Relaxed point defects in AgAlO2 (R-3m)

Each is one defect in a periodic cell, named by the atoms that it adds and removes. Nearby atoms may have rearranged, and its site needn't be the most stable one. Unless it was free, the lattice is the bulk crystal's, which may come from another functional.

Be in place of one Al atom (Ag18Al17BeO36, charge +1), loosely relaxed in r2SCAN:
72
Lattice="-2.8799 -6.6509 6.13 -7.1998 -0.8314 -6.13 0 -8.3136 -6.13" pbc="T T T"
O -7.217 -9.144 -10.172
Al -5.76 -9.965 -9.203
Al -7.215 -7.491 -9.221
O -5.757 -8.315 -8.273
O -7.203 -10.765 -8.232
O -2.833 -8.332 -8.246
O -7.219 -5.84 -8.241
Ag -8.611 -8.317 -6.166
Ag -5.779 -8.302 -6.191
Ag -8.644 -13.29 -6.114
Ag -7.196 -10.811 -6.117
Ag -4.323 -10.799 -6.12
Ag -2.889 -8.326 -6.135
Ag -7.2 -5.782 -6.109
Ag -4.333 -5.827 -6.126
Ag -5.747 -3.299 -6.148
O -6.369 -8.134 -4.152
O -7.889 -8.206 -4.112
O -8.643 -13.316 -4.02
O -5.73 -13.336 -4.022
O -7.2 -10.89 -4.018
O -4.316 -10.797 -3.998
O -1.456 -10.779 -3.993
O -2.96 -8.355 -4.023
O -4.379 -5.838 -4.022
O -1.466 -5.833 -4.045
O -7.206 -5.699 -3.988
O -5.759 -3.293 -4.026
O -2.881 -3.342 -4.016
Al -7.183 -14.145 -3.066
Al -8.636 -11.675 -3.077
Al -5.76 -11.67 -3.087
Al -2.865 -11.658 -3.058
Al -1.442 -9.133 -3.072
Al -2.933 -6.67 -3.11
Al -1.474 -4.208 -3.06
Al -4.334 -4.143 -3.068
Al -2.894 -1.683 -3.058
Al -8.544 -6.581 -2.972
Al -5.843 -6.565 -2.977
Al -7.198 -4.094 -3.044
Be -7.226 -9.507 -2.94
Al -4.258 -9.24 -2.922
O -8.62 -9.967 -2.161
O -5.802 -9.959 -2.167
O -4.426 -7.541 -2.202
O -1.496 -7.486 -2.151
O -7.189 -12.494 -2.1
O -4.298 -12.499 -2.128
O -2.916 -5.028 -2.12
O -8.661 -4.93 -2.075
O -5.745 -4.91 -2.083
O -4.322 -2.485 -2.102
O -2.862 -9.992 -2.049
O -7.192 -7.272 -1.954
O -1.493 -2.551 -2.049
Ag -4.325 -12.479 -0.022
Ag -5.78 -9.973 -0.021
Ag -10.057 -7.486 -0.045
Ag -4.325 -7.508 -0.028
Ag -5.745 -4.976 0.009
Ag -2.871 -5.015 -0.005
Ag -2.876 -9.974 0.052
Ag -7.186 -7.444 0.062
Ag -1.455 -2.498 0.051
O -2.887 -9.97 2.146
O -7.177 -7.492 2.127
O -4.261 -7.545 2.117
O -2.819 -5.024 2.108
Al -4.278 -5.854 3.028
Al -2.978 -8.433 3.222
O -2.77 -6.732 3.914

Be in place of one Al atom (Ag35Al34BeO70, charge -1), relaxed in r2SCAN:
140
Lattice="-8.6398 6.6509 -6.13 1.44 -10.8077 -6.13 -10.0798 -7.4823 0" pbc="T T T"
O -11.518 -11.641 -10.153
O -15.842 -9.147 -10.157
O -12.958 -9.147 -10.161
O -10.077 -9.144 -10.152
O -14.4 -6.649 -10.162
O -11.517 -6.649 -10.151
O -14.401 -11.642 -10.146
O -8.637 -6.649 -10.142
O -5.76 -6.65 -10.143
O -10.077 -4.156 -10.143
O -7.201 -4.159 -10.141
O -8.641 -1.664 -10.146
Al -12.956 -12.471 -9.196
Al -10.072 -12.475 -9.196
Al -14.4 -9.976 -9.201
Al -11.518 -9.978 -9.202
Al -8.635 -9.984 -9.195
Al -15.839 -7.483 -9.206
Al -12.961 -7.483 -9.207
Al -10.078 -7.484 -9.195
Al -7.198 -7.484 -9.188
Al -4.318 -7.486 -9.193
Al -14.401 -4.986 -9.204
Al -11.521 -4.986 -9.195
Al -8.638 -4.987 -9.184
Al -5.76 -4.988 -9.185
Al -10.081 -2.492 -9.189
Al -7.199 -2.494 -9.192
Al -8.643 0.001 -9.196
O -14.399 -8.311 -8.251
O -11.521 -13.302 -8.241
O -8.647 -13.298 -8.237
O -12.958 -10.806 -8.246
O -10.082 -10.806 -8.243
O -7.2 -10.81 -8.247
O -11.522 -8.314 -8.248
O -8.641 -8.316 -8.239
O -5.758 -8.316 -8.238
O -2.878 -8.315 -8.241
O -15.839 -5.821 -8.248
O -12.962 -5.821 -8.248
O -10.082 -5.821 -8.24
O -7.199 -5.821 -8.23
O -4.316 -5.822 -8.242
O -14.399 -3.33 -8.242
O -11.522 -3.326 -8.239
O -8.641 -3.323 -8.231
O -5.758 -3.323 -8.236
O -12.963 -0.83 -8.245
O -10.081 -0.829 -8.238
O -7.199 -0.828 -8.246
O -8.64 1.664 -8.242
Ag -7.193 -15.792 -6.155
Ag -5.76 -13.306 -6.157
Ag -14.406 1.667 -6.157
Ag -8.636 -18.285 -6.129
Ag -10.075 -15.795 -6.133
Ag -8.638 -13.302 -6.133
Ag -2.882 -13.303 -6.134
Ag -10.08 -10.806 -6.131
Ag -7.198 -10.811 -6.137
Ag -4.323 -10.811 -6.138
Ag -1.44 -10.807 -6.128
Ag -11.519 -8.313 -6.132
Ag -8.636 -8.311 -6.123
Ag -5.762 -8.311 -6.125
Ag -2.88 -8.314 -6.128
Ag -15.838 -5.821 -6.133
Ag -12.959 -5.821 -6.133
Ag -10.076 -5.818 -6.126
Ag -7.198 -5.814 -6.106
Ag -4.322 -5.818 -6.128
Ag -1.44 -5.819 -6.13
Ag -14.397 -3.325 -6.131
Ag -11.514 -3.325 -6.124
Ag -8.632 -3.329 -6.107
Ag -5.764 -3.328 -6.111
Ag -2.883 -3.324 -6.128
Ag -15.838 -0.828 -6.129
Ag -12.961 -0.827 -6.136
Ag -10.077 -0.835 -6.125
Ag -7.199 -0.834 -6.132
Ag -4.321 -0.836 -6.131
Ag -11.524 1.663 -6.136
Ag -8.642 1.663 -6.129
Ag -10.08 4.159 -6.127
Ag -7.199 4.159 -6.126
O -8.643 -13.299 -4.02
O -10.08 -10.806 -4.018
O -7.202 -10.806 -4.022
O -4.318 -10.806 -4.022
O -11.519 -8.314 -4.02
O -8.642 -8.316 -4.013
O -5.759 -8.315 -4.014
O -2.878 -8.314 -4.017
O -12.959 -5.82 -4.02
O -10.087 -5.825 -4.02
O -7.201 -5.828 -4.023
O -4.313 -5.825 -4.023
O -1.439 -5.819 -4.019
O -14.399 -3.327 -4.019
O -11.521 -3.327 -4.015
O -8.645 -3.324 -4.024
O -5.752 -3.32 -4.029
O -2.876 -3.325 -4.016
O -10.079 -0.83 -4.016
O -7.199 -0.821 -4.026
O -4.317 -0.828 -4.018
O -8.639 1.666 -4.019
O -5.758 1.665 -4.021
Al -8.641 -11.636 -3.067
Al -10.078 -9.138 -3.063
Al -7.2 -9.138 -3.064
Al -4.324 -9.138 -3.065
Al -11.513 -6.648 -3.064
Al -8.616 -6.614 -3.067
Al -5.785 -6.611 -3.068
Al -2.888 -6.645 -3.064
Al -12.951 -4.159 -3.065
Al -10.032 -4.156 -3.069
Al -4.369 -4.153 -3.071
Al -1.449 -4.154 -3.065
Al -8.615 -1.705 -3.069
Al -5.782 -1.705 -3.072
Al -2.885 -1.664 -3.066
Al -7.199 0.822 -3.066
Al -4.32 0.824 -3.066
Be -7.214 -4.175 -3.024
O -8.64 -9.979 -2.108
O -10.077 -7.48 -2.111
O -7.2 -7.493 -2.105
O -11.516 -4.987 -2.114
O -8.622 -4.98 -2.117
O -5.773 -4.982 -2.116
O -2.883 -4.985 -2.116
O -7.199 -2.499 -2.113
O -4.31 -2.488 -2.109
O -1.438 -2.492 -2.108
O -5.758 -0.001 -2.118
O -2.877 0.002 -2.108

Be in place of one Al atom (Ag35Al34BeO70, atomic moments summing to 1 μB), relaxed in r2SCAN:
140
Lattice="-8.6398 6.6509 -6.13 1.44 -10.8077 -6.13 -10.0798 -7.4823 0" pbc="T T T"
Ag -17.276 -11.635 -12.258
O -11.518 -11.641 -10.154
O -15.843 -9.15 -10.16
O -12.958 -9.147 -10.165
O -10.076 -9.144 -10.152
O -14.401 -6.65 -10.169
O -11.516 -6.649 -10.153
O -14.403 -11.641 -10.145
O -8.636 -6.649 -10.14
O -5.763 -6.65 -10.141
O -10.077 -4.156 -10.142
O -7.201 -4.159 -10.138
O -8.642 -1.666 -10.146
Al -12.956 -12.471 -9.195
Al -10.072 -12.476 -9.194
Al -14.398 -9.975 -9.2
Al -11.517 -9.978 -9.202
Al -8.635 -9.984 -9.194
Al -15.839 -7.483 -9.206
Al -12.959 -7.483 -9.208
Al -10.078 -7.484 -9.194
Al -7.199 -7.485 -9.186
Al -4.318 -7.485 -9.193
Al -14.4 -4.986 -9.204
Al -11.521 -4.987 -9.195
Al -8.64 -4.988 -9.182
Al -5.76 -4.988 -9.184
Al -10.082 -2.492 -9.188
Al -7.201 -2.495 -9.19
Al -8.644 0 -9.195
O -14.398 -8.311 -8.251
O -11.52 -13.301 -8.24
O -8.642 -13.3 -8.234
O -12.957 -10.804 -8.243
O -10.08 -10.807 -8.24
O -7.197 -10.812 -8.242
O -11.522 -8.315 -8.246
O -8.64 -8.316 -8.233
O -5.757 -8.317 -8.234
O -2.878 -8.314 -8.239
O -15.836 -5.821 -8.248
O -12.963 -5.822 -8.249
O -10.082 -5.821 -8.235
O -7.198 -5.821 -8.22
O -4.317 -5.82 -8.238
O -14.399 -3.328 -8.242
O -11.523 -3.326 -8.237
O -8.64 -3.323 -8.223
O -5.757 -3.322 -8.228
O -12.964 -0.829 -8.243
O -10.081 -0.829 -8.235
O -7.197 -0.83 -8.243
O -8.639 1.663 -8.24
Ag -7.193 -15.792 -6.154
Ag -5.76 -13.304 -6.158
Ag -14.405 1.664 -6.158
Ag -10.075 -15.797 -6.132
Ag -8.636 -13.297 -6.132
Ag -2.883 -13.306 -6.135
Ag -10.08 -10.802 -6.129
Ag -7.198 -10.806 -6.136
Ag -4.322 -10.812 -6.138
Ag -1.439 -10.809 -6.128
Ag -11.519 -8.312 -6.131
Ag -8.637 -8.309 -6.122
Ag -5.762 -8.315 -6.125
Ag -2.881 -8.319 -6.129
Ag -15.839 -5.822 -6.133
Ag -12.958 -5.821 -6.132
Ag -10.075 -5.816 -6.125
Ag -7.199 -5.817 -6.104
Ag -4.325 -5.823 -6.129
Ag -1.441 -5.819 -6.13
Ag -14.395 -3.326 -6.131
Ag -11.514 -3.324 -6.124
Ag -8.633 -3.326 -6.105
Ag -5.762 -3.328 -6.109
Ag -2.883 -3.324 -6.128
Ag -15.836 -0.827 -6.129
Ag -12.959 -0.828 -6.136
Ag -10.08 -0.833 -6.124
Ag -7.201 -0.837 -6.132
Ag -4.321 -0.836 -6.131
Ag -11.525 1.662 -6.136
Ag -8.644 1.663 -6.129
Ag -10.081 4.159 -6.126
Ag -7.199 4.159 -6.126
O -8.643 -13.302 -4.022
O -10.08 -10.807 -4.021
O -7.202 -10.806 -4.026
O -4.319 -10.805 -4.026
O -11.519 -8.314 -4.021
O -8.643 -8.317 -4.016
O -5.761 -8.314 -4.019
O -2.88 -8.314 -4.018
O -12.959 -5.82 -4.021
O -10.086 -5.825 -4.022
O -7.205 -5.825 -4.027
O -4.318 -5.823 -4.027
O -1.44 -5.82 -4.02
O -14.401 -3.326 -4.019
O -11.52 -3.327 -4.017
O -8.642 -3.328 -4.025
O -5.757 -3.321 -4.033
O -2.878 -3.325 -4.021
O -10.078 -0.831 -4.017
O -7.2 -0.825 -4.027
O -4.318 -0.828 -4.022
O -8.64 1.665 -4.017
O -5.76 1.666 -4.021
Al -8.642 -11.637 -3.067
Al -10.079 -9.141 -3.062
Al -7.201 -9.138 -3.064
Al -4.324 -9.138 -3.065
Al -11.514 -6.649 -3.064
Al -8.62 -6.618 -3.067
Al -5.784 -6.613 -3.068
Al -2.888 -6.645 -3.065
Al -12.952 -4.158 -3.065
Al -10.037 -4.157 -3.069
Al -4.365 -4.153 -3.071
Al -1.448 -4.155 -3.065
Al -8.617 -1.704 -3.069
Al -5.778 -1.7 -3.072
Al -2.883 -1.664 -3.066
Al -7.198 0.823 -3.066
Al -4.319 0.826 -3.066
Be -7.213 -4.173 -3.023
O -8.638 -9.98 -2.108
O -10.077 -7.481 -2.109
O -7.199 -7.49 -2.105
O -11.514 -4.988 -2.111
O -8.62 -4.98 -2.114
O -5.776 -4.978 -2.117
O -2.884 -4.985 -2.114
O -7.195 -2.505 -2.112
O -4.312 -2.489 -2.109
O -1.438 -2.493 -2.108
O -5.758 -0.001 -2.115
O -2.878 0.001 -2.108
